Relaxed structures from a DFT study of As on B's site in Al7BN8 (Cm)

They can include metastable forms and reference structures, such as a clean host or a free molecule. Learned potentials proposed many of the starting structures, and made any amorphous part.

A periodic cell (Al42AsB5N48, charge +2), relaxed in r2SCAN:
96
Lattice="9.7657 0 0.0055 4.8829 -9.1373 0.0027 -0.0177 0 -10.5579" pbc="T T T"
Al 4.998 -6.09 -10.541
N 12.896 -6.103 -10.53
Al 9.881 -3.061 -10.536
N 8.012 -3.049 -10.534
N 3.12 -0.006 -10.519
Al 5.002 -0.006 -10.54
Al 7.354 -7.616 -9.727
Al 12.244 -7.594 -9.673
Al 2.481 -4.624 -9.65
N 5.488 -1.558 -9.651
Al 7.362 -1.557 -9.676
Al 2.472 -1.537 -9.733
N 5.486 -7.644 -9.622
N 10.37 -7.591 -9.648
N 5.486 -4.552 -9.627
N 10.369 -4.6 -9.623
Al 7.365 -4.528 -9.647
N 10.37 -1.505 -9.621
Al 4.86 -7.554 -7.887
N 7.966 -7.641 -7.853
Al 9.934 -7.591 -7.871
Al 4.944 -4.592 -7.858
Al 9.827 -4.557 -7.855
Al 5.052 -1.561 -7.874
Al 9.745 -1.597 -7.885
N 3.086 -1.517 -7.861
N 12.745 -7.499 -7.8
N 3.03 -4.731 -7.797
N 7.914 -4.424 -7.796
N 7.863 -1.649 -7.804
N 5.533 -6.111 -6.992
N 10.582 -6.074 -6.996
B 12.206 -6.086 -6.981
Al 7.362 -6.009 -6.959
Al 2.479 -3.144 -6.96
N 5.703 -3.075 -6.998
B 7.324 -3.064 -6.981
N 10.416 -3.038 -6.989
N 0.675 -0.005 -7.01
As 2.496 -0.012 -7.003
N 5.489 -0.007 -6.986
Al 7.356 -0.006 -6.975
N 12.744 -6.099 -5.394
N 7.861 -3.053 -5.399
Al 4.872 -6.099 -5.267
N 8.009 -6.104 -5.251
Al 9.756 -3.053 -5.264
N 3.128 -3.048 -5.254
N 3.034 -0.006 -5.266
Al 9.891 -6.088 -5.239
Al 5.009 -3.063 -5.242
Al 0.047 -0.006 -5.183
Al 4.971 -0.007 -5.217
N 7.968 -0.007 -5.244
Al 2.494 -4.553 -4.355
N 5.497 -4.609 -4.354
Al 7.377 -4.599 -4.352
N 10.379 -4.542 -4.35
N 5.495 -7.602 -4.348
N 10.38 -7.626 -4.335
Al 12.254 -7.637 -4.343
Al 7.364 -7.531 -4.282
Al 2.48 -1.621 -4.287
N 5.498 -1.524 -4.338
Al 7.372 -1.515 -4.345
N 10.377 -1.548 -4.346
Al 4.949 -7.63 -2.556
Al 9.847 -7.603 -2.554
Al 4.957 -4.566 -2.575
Al 9.839 -4.584 -2.571
Al 4.965 -1.547 -2.557
Al 9.834 -1.521 -2.555
N 12.804 -7.748 -2.512
N 7.929 -7.49 -2.488
N 7.921 -4.705 -2.518
N 3.04 -4.449 -2.521
N 3.047 -1.662 -2.494
N 7.924 -1.406 -2.515
N 5.713 -6.095 -1.733
B 7.342 -6.077 -1.711
N 10.434 -6.089 -1.708
Al 12.272 -6.096 -1.696
B 2.458 -3.076 -1.712
N 5.55 -3.061 -1.71
Al 7.388 -3.056 -1.7
N 10.594 -3.053 -1.728
N 0.667 -0.006 -1.709
Al 2.505 -0.008 -1.698
N 5.71 -0.005 -1.734
B 7.341 -0.007 -1.721
N 7.871 -6.075 -0.123
N 2.988 -3.079 -0.131
N 7.871 -0.007 -0.124
Al 9.771 -6.085 -0.001
Al 4.888 -3.065 -0.003
Al 9.763 -0.006 0.005

A periodic cell (Al42AsB5N48), relaxed in r2SCAN:
96
Lattice="9.7657 0 0.0055 4.8829 -9.1373 0.0027 -0.0177 0 -10.5579" pbc="T T T"
Al 4.894 -9.127 -10.534
Al 9.898 -9.135 -10.527
Al 4.993 -6.071 -10.52
Al 9.762 -6.062 -10.543
N 12.89 -6.079 -10.521
Al 4.835 -3.027 -10.52
N 8.042 -3.045 -10.528
Al 9.91 -3.049 -10.536
N 3.123 -0.021 -10.485
Al 7.36 -7.604 -9.681
Al 12.24 -7.576 -9.656
Al 2.523 -1.637 -9.739
N 5.593 -1.523 -9.706
Al 7.42 -1.537 -9.672
N 5.482 -7.622 -9.604
N 10.365 -7.576 -9.645
Al 2.524 -4.56 -9.612
N 10.393 -4.579 -9.613
N 5.48 -4.533 -9.616
Al 7.361 -4.507 -9.621
N 10.4 -1.495 -9.607
N 3.404 -2.375 -8.331
Al 5.032 -1.672 -7.951
Al 9.87 -7.605 -7.868
Al 4.833 -7.525 -7.858
N 7.945 -7.492 -7.85
Al 4.87 -4.526 -7.855
Al 9.787 -1.55 -7.852
N 12.71 -7.552 -7.79
Al 9.847 -4.557 -7.842
N 7.94 -4.389 -7.779
N 7.899 -1.65 -7.792
N 2.979 -4.915 -7.743
N 5.464 -9.06 -6.963
B 12.185 -6.155 -6.994
N 5.505 -6.06 -6.984
N 10.552 -6.112 -6.981
Al 7.338 -5.958 -6.951
Al 2.516 -3.236 -7.032
N 5.781 -3.086 -6.972
B 7.35 -3.063 -6.979
N 10.444 -3.027 -6.981
N 5.42 -0.066 -7.016
As 2.488 -0.015 -7.04
Al 7.315 -0.042 -6.972
N 12.731 -6.125 -5.365
N 7.889 -3.037 -5.361
Al 4.856 -6.079 -5.26
N 3.126 -3.034 -5.288
Al 5.013 -3.045 -5.256
Al 9.774 -3.035 -5.261
Al 4.898 -9.109 -5.178
N 7.882 -9.068 -5.178
N 7.985 -6.075 -5.227
Al 9.866 -6.089 -5.238
Al 4.912 -0.005 -5.227
N 7.926 -0.003 -5.227
Al 2.492 -4.552 -4.387
N 10.377 -4.54 -4.357
N 5.47 -7.574 -4.321
N 10.359 -7.626 -4.33
Al 12.232 -7.634 -4.324
Al 7.345 -7.51 -4.253
N 5.492 -4.586 -4.343
Al 7.371 -4.573 -4.336
Al 2.482 -1.575 -4.326
N 5.491 -1.512 -4.334
Al 7.362 -1.509 -4.33
N 10.369 -1.52 -4.349
Al 9.833 -4.572 -2.578
N 3.037 -4.46 -2.571
Al 4.952 -4.548 -2.566
Al 4.958 -1.54 -2.554
Al 9.836 -1.506 -2.559
N 12.799 -7.739 -2.494
Al 4.944 -7.613 -2.537
Al 9.838 -7.59 -2.547
N 7.922 -7.462 -2.451
N 7.918 -4.689 -2.504
N 3.042 -1.644 -2.53
N 7.924 -1.389 -2.5
B 2.465 -3.087 -1.762
N 10.577 -3.044 -1.756
N 5.557 -9.132 -1.697
N 10.589 -9.125 -1.729
B 12.234 -9.126 -1.704
N 5.705 -6.079 -1.713
B 7.345 -6.066 -1.686
N 10.43 -6.073 -1.703
Al 12.27 -6.073 -1.69
N 5.546 -3.048 -1.694
Al 7.383 -3.042 -1.679
Al 2.514 -0.009 -1.681
N 2.964 -3.103 -0.296
N 12.788 -9.115 -0.12
N 7.872 -6.059 -0.108

A periodic cell (Al42AsB5N48, charge -2), relaxed in r2SCAN:
96
Lattice="9.7657 0 0.0055 4.8829 -9.1373 0.0027 -0.0177 0 -10.5579" pbc="T T T"
Al 4.981 -6.054 -10.54
N 12.877 -6.079 -10.527
Al 4.803 -3.003 -10.509
N 8.02 -3.05 -10.535
N 5.463 -7.612 -9.657
Al 7.354 -7.636 -9.732
N 10.376 -7.587 -9.662
Al 12.238 -7.583 -9.672
N 5.587 -1.502 -9.7
Al 7.415 -1.533 -9.687
N 10.345 -1.512 -9.659
Al 2.495 -4.567 -9.619
N 10.368 -4.595 -9.624
N 5.466 -4.52 -9.624
Al 7.349 -4.512 -9.624
Al 2.502 -1.512 -9.633
N 3.448 -2.364 -8.286
N 7.986 -7.384 -7.989
Al 9.86 -7.602 -7.874
Al 4.812 -7.521 -7.905
Al 9.84 -4.554 -7.853
Al 4.858 -4.501 -7.866
Al 5.063 -1.642 -7.918
Al 9.749 -1.54 -7.899
N 12.691 -7.532 -7.807
N 2.969 -4.896 -7.755
N 7.937 -4.38 -7.782
N 7.865 -1.654 -7.804
As 2.405 -0.029 -7.394
N 5.345 -9.068 -7.053
N 5.505 -6.058 -7.021
N 10.559 -6.098 -6.994
B 12.184 -6.141 -7.011
Al 7.347 -5.983 -6.98
Al 2.525 -3.215 -7.015
N 5.79 -3.09 -6.968
B 7.357 -3.069 -6.986
N 10.447 -3.011 -7.015
N 5.422 -0.042 -6.968
Al 7.324 -0.028 -6.962
N 12.76 -6.12 -5.39
N 7.92 -3.05 -5.387
Al 4.883 -6.083 -5.288
Al 9.883 -6.098 -5.252
N 3.142 -3.053 -5.273
Al 5.031 -3.049 -5.255
Al 9.798 -3.037 -5.285
Al 4.964 -9.118 -5.235
N 7.998 -6.095 -5.248
N 7.973 -0.007 -5.231
Al 4.883 -0.012 -5.136
N 8.121 -9.127 -4.4
N 5.492 -7.576 -4.355
Al 2.512 -4.57 -4.376
N 5.51 -4.597 -4.353
Al 7.391 -4.581 -4.354
N 10.393 -4.542 -4.372
N 10.387 -1.535 -4.369
N 10.44 -7.586 -4.343
Al 12.278 -7.633 -4.339
Al 2.508 -1.608 -4.255
N 5.569 -1.56 -4.335
Al 7.408 -1.518 -4.343
Al 7.376 -7.525 -4.219
Al 4.972 -7.608 -2.565
Al 9.804 -7.594 -2.597
Al 9.836 -4.578 -2.588
N 3.049 -4.511 -2.561
Al 4.952 -4.546 -2.571
Al 4.926 -1.548 -2.589
Al 9.858 -1.518 -2.576
N 12.826 -7.748 -2.502
N 7.926 -4.64 -2.527
N 7.947 -1.388 -2.506
N 7.9 -7.328 -2.407
N 3.018 -1.81 -2.449
N 10.594 -9.129 -1.766
N 10.565 -3.065 -1.753
Al 2.563 -0.015 -1.827
N 5.587 -9.134 -1.747
B 12.243 -9.128 -1.736
N 5.693 -6.062 -1.722
B 7.355 -6.058 -1.677
N 10.425 -6.087 -1.714
Al 12.266 -6.099 -1.701
B 2.471 -3.073 -1.702
N 5.536 -3.041 -1.686
Al 7.375 -3.027 -1.692
N 2.934 -3.096 -0.217
N 12.792 -9.117 -0.144
N 7.854 -6.032 -0.121
N 3.165 -0.011 -0.052
Al 4.923 -9.131 -0.024
Al 9.914 -9.131 -0.01
Al 9.757 -6.08 0.002
Al 9.913 -3.063 0.004

A periodic cell (Al42AsB5N48, charge -4), relaxed in r2SCAN:
96
Lattice="9.7657 0 0.0055 4.8829 -9.1373 0.0027 -0.0177 0 -10.5579" pbc="T T T"
Al 5.014 -6.058 -10.531
Al 9.679 -6.123 -10.466
N 12.907 -6.07 -10.505
N 8.023 -3.069 -10.508
Al 9.896 -3.08 -10.527
Al 4.798 -3.017 -10.471
Al 7.401 -7.594 -9.683
N 10.479 -7.636 -9.696
Al 12.301 -7.592 -9.664
Al 2.518 -1.546 -9.684
N 5.594 -1.502 -9.699
Al 7.416 -1.547 -9.667
N 5.495 -7.619 -9.635
Al 2.501 -4.56 -9.576
Al 7.385 -4.58 -9.572
N 10.372 -4.604 -9.604
N 5.489 -4.533 -9.608
N 10.377 -1.518 -9.632
N 8.35 -6.722 -8.382
N 3.465 -2.412 -8.376
Al 4.857 -7.552 -7.872
Al 9.899 -7.532 -7.92
Al 9.748 -4.647 -7.85
Al 4.867 -4.491 -7.854
Al 5.017 -1.607 -7.922
Al 9.739 -1.586 -7.87
N 12.714 -7.513 -7.791
N 7.831 -1.624 -7.796
N 2.99 -4.863 -7.715
N 7.874 -4.275 -7.709
As 7.124 -9.129 -7.01
N 5.523 -6.06 -7.014
N 10.632 -6.093 -6.951
B 12.209 -6.11 -6.987
Al 7.38 -6.027 -7.025
Al 2.496 -3.116 -7.026
N 10.404 -3.078 -7.011
N 5.749 -3.045 -6.954
B 7.327 -3.029 -6.988
N 0.266 0 -7.018
N 5.366 0 -6.956
Al 7.316 -0.001 -6.949
N 12.787 -6.115 -5.352
N 7.905 -3.021 -5.354
Al 4.897 -6.09 -5.284
N 8.02 -6.078 -5.265
N 3.139 -3.059 -5.268
Al 9.781 -3.048 -5.28
Al 4.908 -9.136 -5.215
Al 9.899 -6.089 -5.245
Al 5.018 -3.049 -5.248
N 7.913 0 -5.188
Al 4.899 0 -5.092
N 5.48 -7.593 -4.352
Al 2.509 -4.565 -4.369
Al 7.392 -4.573 -4.368
Al 7.376 -7.556 -4.307
N 10.447 -7.565 -4.317
Al 12.278 -7.615 -4.305
N 5.51 -4.597 -4.35
N 10.393 -4.541 -4.346
Al 2.492 -1.583 -4.309
N 5.564 -1.571 -4.321
Al 7.395 -1.523 -4.307
N 10.363 -1.542 -4.349
N 3.348 -0.002 -4.123
Al 4.982 -7.608 -2.557
Al 9.763 -7.595 -2.587
N 7.912 -4.609 -2.552
Al 9.817 -4.597 -2.561
N 3.031 -4.531 -2.554
Al 4.935 -4.542 -2.565
Al 4.881 -1.543 -2.59
Al 9.865 -1.531 -2.554
N 12.829 -7.753 -2.473
N 7.864 -7.276 -2.458
N 2.981 -1.862 -2.461
N 7.949 -1.387 -2.476
Al 2.594 0.001 -1.908
N 5.713 0 -1.767
N 5.661 -6.053 -1.736
N 10.403 -6.1 -1.669
Al 12.247 -6.107 -1.663
B 7.344 -6.036 -1.71
B 2.46 -3.102 -1.712
N 10.545 -3.083 -1.732
N 5.521 -3.037 -1.672
Al 7.365 -3.033 -1.667
N 0.723 0 -1.749
B 7.372 -0.001 -1.725
N 7.812 -6.018 -0.237
N 2.929 -3.121 -0.239
N 3.163 -0.002 -0.05
N 7.954 -0.001 -0.132
Al 0.083 -0.001 -0.013
Al 5.046 0 -0.014

A periodic cell (Al42AsB5N48, charge -3, atomic moments summing to 0.6 μB), relaxed in r2SCAN:
96
Lattice="9.7657 0 0.0055 4.8829 -9.1373 0.0027 -0.0177 0 -10.5579" pbc="T T T"
Al 5.005 -6.058 -10.535
Al 9.7 -6.12 -10.507
N 12.899 -6.078 -10.517
N 8.016 -3.06 -10.52
Al 9.888 -3.079 -10.531
Al 4.816 -3.017 -10.508
Al 7.38 -7.625 -9.659
N 10.46 -7.621 -9.695
Al 12.289 -7.596 -9.672
Al 2.5 -1.513 -9.657
N 5.577 -1.515 -9.697
Al 7.405 -1.543 -9.675
N 5.468 -7.617 -9.645
Al 2.487 -4.589 -9.601
N 10.36 -4.613 -9.608
N 5.478 -4.523 -9.611
Al 7.371 -4.549 -9.597
N 10.353 -1.52 -9.641
N 8.272 -6.903 -8.245
N 3.394 -2.242 -8.246
Al 4.835 -7.55 -7.887
Al 9.919 -7.537 -7.907
Al 5.038 -1.602 -7.909
Al 9.719 -1.587 -7.885
N 12.709 -7.509 -7.795
Al 9.78 -4.612 -7.843
Al 4.895 -4.524 -7.847
N 7.827 -1.629 -7.8
N 3.007 -4.851 -7.742
N 7.892 -4.29 -7.737
As 7.13 -9.132 -7.242
N 5.187 -9.136 -7.019
N 5.531 -6.08 -7.01
N 10.633 -6.075 -6.958
B 12.212 -6.105 -6.99
Al 7.383 -5.976 -7.005
Al 2.501 -3.166 -7.007
N 5.751 -3.065 -6.961
N 10.415 -3.056 -7.006
B 7.331 -3.036 -6.992
N 5.397 -0.001 -6.958
Al 7.319 -0.002 -6.95
N 12.789 -6.109 -5.363
N 7.906 -3.029 -5.366
Al 4.902 -6.091 -5.28
N 8.013 -6.086 -5.253
N 3.132 -3.053 -5.256
Al 9.785 -3.046 -5.276
Al 9.899 -6.091 -5.247
Al 5.017 -3.047 -5.249
Al 0.035 0 -5.211
N 7.931 0 -5.198
Al 4.887 0 -5.115
N 5.493 -7.594 -4.353
Al 2.51 -4.566 -4.361
N 5.511 -4.596 -4.351
Al 7.393 -4.573 -4.359
N 10.441 -7.573 -4.324
Al 12.274 -7.618 -4.318
N 10.393 -4.541 -4.348
N 5.559 -1.564 -4.326
Al 7.392 -1.519 -4.321
N 10.377 -1.543 -4.35
N 3.288 -0.001 -4.255
Al 7.38 -7.531 -4.247
Al 2.498 -1.608 -4.248
Al 4.977 -7.611 -2.558
Al 9.788 -7.595 -2.585
Al 9.829 -4.589 -2.565
Al 4.946 -4.548 -2.568
Al 4.905 -1.543 -2.587
Al 9.861 -1.527 -2.555
N 12.829 -7.75 -2.487
N 7.923 -4.623 -2.54
N 3.042 -4.516 -2.543
N 7.947 -1.389 -2.489
N 7.887 -7.302 -2.428
N 3.003 -1.837 -2.431
Al 2.581 0 -1.852
N 5.713 0.001 -1.766
N 5.676 -6.06 -1.731
N 10.416 -6.095 -1.684
Al 12.257 -6.106 -1.678
B 7.354 -6.049 -1.685
B 2.471 -3.089 -1.686
N 10.56 -3.076 -1.727
N 5.533 -3.042 -1.686
Al 7.373 -3.033 -1.681
N 0.716 0 -1.747
B 7.368 0 -1.729
N 7.823 -6.027 -0.188
N 2.94 -3.112 -0.191
N 7.935 -0.001 -0.141
Al 0.063 -0.001 -0.017
N 3.164 -0.001 -0.045
Al 5.038 0 -0.008

A periodic cell (Al42AsB5N48, charge -1, atomic moments summing to 0.6 μB), relaxed in r2SCAN:
96
Lattice="9.7657 0 0.0055 4.8829 -9.1373 0.0027 -0.0177 0 -10.5579" pbc="T T T"
Al 9.902 -9.13 -10.544
Al 4.991 -6.057 -10.537
N 12.888 -6.071 -10.523
Al 9.91 -3.057 -10.55
Al 4.818 -3.015 -10.506
N 8.038 -3.048 -10.534
N 3.138 -0.01 -10.536
Al 7.356 -7.601 -9.722
N 10.378 -7.577 -9.659
Al 12.245 -7.575 -9.666
Al 2.512 -1.579 -9.689
N 5.591 -1.51 -9.702
Al 7.419 -1.537 -9.681
N 5.473 -7.612 -9.637
Al 2.52 -4.552 -9.612
N 10.388 -4.585 -9.619
N 5.48 -4.528 -9.62
Al 7.36 -4.51 -9.626
N 10.371 -1.504 -9.634
N 3.428 -2.36 -8.3
N 7.98 -7.413 -7.951
Al 9.875 -7.598 -7.875
Al 4.824 -7.522 -7.884
Al 4.862 -4.506 -7.861
Al 5.06 -1.656 -7.931
Al 9.759 -1.553 -7.877
N 12.703 -7.543 -7.8
Al 9.848 -4.557 -7.847
N 7.941 -4.385 -7.781
N 7.878 -1.656 -7.799
N 2.975 -4.906 -7.748
As 7.297 -9.133 -7.34
N 5.402 -9.073 -7.023
B 12.183 -6.154 -6.994
N 5.505 -6.056 -7.007
N 10.561 -6.104 -6.985
Al 7.344 -5.972 -6.964
Al 2.525 -3.23 -7.015
N 5.787 -3.089 -6.966
B 7.36 -3.071 -6.982
N 10.451 -3.019 -6.999
N 5.428 -0.051 -7.001
Al 7.326 -0.036 -6.965
N 12.748 -6.124 -5.376
N 7.907 -3.046 -5.376
Al 4.873 -6.084 -5.275
N 3.134 -3.049 -5.275
Al 5.022 -3.046 -5.252
Al 9.787 -3.038 -5.272
Al 4.959 -9.117 -5.209
N 7.992 -6.085 -5.238
Al 9.873 -6.101 -5.242
Al 4.883 -0.011 -5.195
N 7.966 -0.007 -5.232
N 7.969 -9.116 -4.9
Al 2.502 -4.562 -4.383
Al 7.38 -4.58 -4.351
N 10.385 -4.546 -4.365
N 10.374 -1.538 -4.352
N 5.481 -7.571 -4.334
N 10.403 -7.616 -4.333
Al 12.261 -7.64 -4.335
Al 7.369 -7.542 -4.258
N 5.501 -4.592 -4.347
Al 2.499 -1.579 -4.301
N 5.532 -1.531 -4.331
Al 7.39 -1.512 -4.341
Al 4.956 -7.612 -2.555
Al 9.838 -7.587 -2.566
Al 9.839 -4.572 -2.586
N 3.046 -4.474 -2.566
Al 4.957 -4.548 -2.569
Al 4.958 -1.551 -2.565
Al 9.842 -1.51 -2.569
N 12.81 -7.742 -2.496
N 7.926 -4.672 -2.522
N 3.041 -1.703 -2.494
N 7.933 -1.39 -2.501
N 7.922 -7.424 -2.441
N 10.579 -3.049 -1.759
N 5.567 -9.133 -1.716
N 10.595 -9.128 -1.745
B 12.235 -9.129 -1.717
N 5.709 -6.076 -1.724
B 7.358 -6.067 -1.691
N 10.435 -6.073 -1.71
Al 12.276 -6.079 -1.695
B 2.471 -3.069 -1.746
N 5.545 -3.05 -1.682
Al 7.383 -3.041 -1.686
Al 2.527 -0.013 -1.721
N 2.95 -3.089 -0.26
N 12.788 -9.116 -0.13
N 7.871 -6.043 -0.134
Al 4.911 -9.127 0.003
Al 9.775 -6.067 0.006

A periodic cell (Al42AsB5N48, charge +1, atomic moments summing to 0.7 μB), relaxed in r2SCAN:
96
Lattice="9.7657 0 0.0055 4.8829 -9.1373 0.0027 -0.0177 0 -10.5579" pbc="T T T"
Al -0.011 -0.007 -10.553
Al 4.998 -6.088 -10.539
N 12.896 -6.103 -10.532
Al 9.881 -3.064 -10.535
N 8.013 -3.049 -10.535
N 3.115 -0.007 -10.51
Al 5 -0.006 -10.536
Al 7.36 -7.59 -9.725
N 10.389 -7.592 -9.662
Al 12.254 -7.597 -9.669
Al 2.477 -1.563 -9.727
N 5.506 -1.557 -9.665
Al 7.37 -1.555 -9.672
N 5.483 -7.64 -9.625
Al 2.482 -4.627 -9.643
N 10.367 -4.603 -9.62
N 5.484 -4.549 -9.623
Al 7.365 -4.525 -9.641
N 10.367 -1.51 -9.622
N 8.01 -7.435 -7.952
N 3.129 -1.718 -7.954
Al 4.871 -7.566 -7.875
Al 9.912 -7.569 -7.886
Al 4.939 -4.592 -7.852
Al 5.029 -1.581 -7.889
Al 9.754 -1.584 -7.872
N 12.746 -7.508 -7.799
N 3.029 -4.77 -7.793
Al 9.822 -4.559 -7.848
N 7.912 -4.383 -7.79
N 7.861 -1.644 -7.802
N 5.532 -6.106 -6.988
N 10.594 -6.074 -6.992
B 12.211 -6.099 -6.986
Al 7.365 -5.978 -6.969
Al 2.482 -3.174 -6.973
N 5.711 -3.075 -6.996
B 7.328 -3.054 -6.989
N 10.415 -3.044 -6.985
N 0.632 -0.005 -6.999
As 2.54 -0.006 -7.017
N 5.46 -0.006 -6.993
Al 7.343 -0.007 -6.973
N 12.748 -6.106 -5.39
N 7.865 -3.046 -5.393
Al 4.874 -6.099 -5.267
N 3.12 -3.053 -5.25
Al 9.757 -3.052 -5.264
N 8.003 -6.098 -5.247
Al 9.886 -6.093 -5.244
Al 5.004 -3.058 -5.248
Al 0.045 -0.006 -5.192
Al 4.94 -0.007 -5.208
N 7.956 -0.007 -5.237
N 3.032 -0.007 -5.128
Al 2.492 -4.56 -4.359
N 5.494 -4.604 -4.355
Al 7.374 -4.591 -4.356
N 10.377 -4.547 -4.352
N 5.484 -7.599 -4.34
N 10.384 -7.624 -4.332
Al 12.253 -7.637 -4.34
Al 7.36 -7.535 -4.271
Al 2.476 -1.617 -4.275
N 10.366 -1.551 -4.338
N 5.501 -1.526 -4.335
Al 7.37 -1.515 -4.343
Al 4.947 -7.628 -2.554
Al 9.844 -7.6 -2.555
Al 4.956 -4.568 -2.577
Al 9.839 -4.583 -2.574
Al 4.961 -1.551 -2.558
Al 9.832 -1.522 -2.552
N 12.803 -7.751 -2.506
N 7.926 -7.473 -2.473
N 7.923 -4.696 -2.526
N 3.041 -4.458 -2.529
N 3.042 -1.68 -2.477
N 7.922 -1.404 -2.509
N 5.71 -6.093 -1.731
B 7.349 -6.075 -1.709
N 10.435 -6.087 -1.709
Al 12.272 -6.097 -1.697
B 2.465 -3.079 -1.712
N 5.551 -3.064 -1.711
Al 7.388 -3.057 -1.699
N 10.592 -3.056 -1.728
N 0.67 -0.006 -1.709
Al 2.508 -0.008 -1.693
N 5.705 -0.006 -1.735
B 7.342 -0.008 -1.717
N 2.986 -3.095 -0.151
N 7.869 -6.058 -0.147
N 7.88 -0.008 -0.127
Al 9.77 -6.088 -0.001
Al 4.887 -3.063 -0.003

A periodic cell (Al42AsB5N48, charge -1, atomic moments summing to 0.6 μB), relaxed in r2SCAN:
96
Lattice="9.7657 0 0.0055 4.8829 -9.1373 0.0027 -0.0177 0 -10.5579" pbc="T T T"
Al 4.896 -9.115 -10.546
N 7.998 -9.128 -10.515
Al 9.894 -9.115 -10.546
Al 4.998 -6.051 -10.538
Al 9.737 -6.075 -10.548
N 12.897 -6.056 -10.531
Al 4.83 -3.015 -10.528
N 8.028 -3.035 -10.543
Al 9.896 -3.045 -10.539
Al 2.507 -1.595 -9.76
N 10.425 -7.578 -9.695
Al 12.269 -7.567 -9.673
Al 7.375 -7.546 -9.713
N 5.578 -1.507 -9.725
Al 7.405 -1.524 -9.689
N 5.484 -7.607 -9.627
Al 2.498 -4.557 -9.615
N 10.368 -4.582 -9.623
N 5.477 -4.517 -9.622
Al 7.365 -4.512 -9.623
N 10.382 -1.486 -9.615
N 3.368 -2.239 -8.307
N 8.115 -7.107 -8.132
Al 5.031 -1.615 -7.959
Al 4.865 -7.533 -7.865
Al 9.859 -7.536 -7.923
Al 4.882 -4.518 -7.854
Al 9.737 -1.56 -7.858
N 12.732 -7.511 -7.806
N 2.99 -4.848 -7.755
Al 9.804 -4.566 -7.85
N 7.904 -4.295 -7.771
N 7.85 -1.605 -7.812
N 5.35 -9.103 -6.958
Al 12.188 -9.126 -6.981
N 5.515 -6.053 -6.996
N 10.595 -6.078 -6.985
B 12.193 -6.11 -7
Al 7.359 -5.935 -7.013
Al 2.492 -3.157 -7.032
N 5.746 -3.048 -6.98
B 7.329 -3.02 -7.001
N 10.409 -3.035 -6.994
N 5.405 -0.007 -7.028
As 2.378 -0.18 -6.891
N 12.743 -6.103 -5.372
N 7.869 -3.006 -5.374
Al 4.862 -6.07 -5.278
N 7.978 -6.061 -5.263
Al 9.861 -6.074 -5.264
N 3.112 -3.036 -5.276
Al 4.993 -3.031 -5.265
Al 9.752 -3.022 -5.276
Al 4.863 -9.114 -5.176
Al 9.786 -9.117 -5.228
N 12.776 -9.121 -5.222
N 7.9 -9.096 -5.06
N 5.487 -4.574 -4.358
Al 7.364 -4.554 -4.374
Al 2.483 -4.547 -4.393
N 10.368 -4.525 -4.37
N 5.458 -7.57 -4.337
N 10.357 -7.596 -4.338
Al 12.222 -7.609 -4.335
Al 7.339 -7.501 -4.288
Al 2.463 -1.583 -4.308
N 5.479 -1.503 -4.342
Al 7.345 -1.494 -4.336
N 10.347 -1.522 -4.34
Al 4.935 -7.597 -2.553
Al 9.825 -7.57 -2.563
Al 9.821 -4.561 -2.593
N 3.027 -4.451 -2.574
Al 4.94 -4.538 -2.583
Al 4.943 -1.528 -2.565
Al 9.82 -1.496 -2.557
N 12.79 -7.725 -2.506
N 7.909 -7.438 -2.487
N 7.908 -4.659 -2.55
N 3.027 -1.659 -2.509
N 7.91 -1.374 -2.506
N 10.581 -9.114 -1.751
B 2.455 -3.069 -1.759
N 10.564 -3.037 -1.756
N 5.553 -9.117 -1.714
Al 7.393 -9.122 -1.705
B 12.228 -9.114 -1.715
N 5.693 -6.063 -1.742
N 10.422 -6.056 -1.715
Al 12.261 -6.062 -1.693
B 7.347 -6.042 -1.717
N 5.532 -3.038 -1.706
Al 7.372 -3.034 -1.696
N 2.955 -3.094 -0.279
N 7.851 -6.02 -0.206
N 12.796 -9.111 -0.139
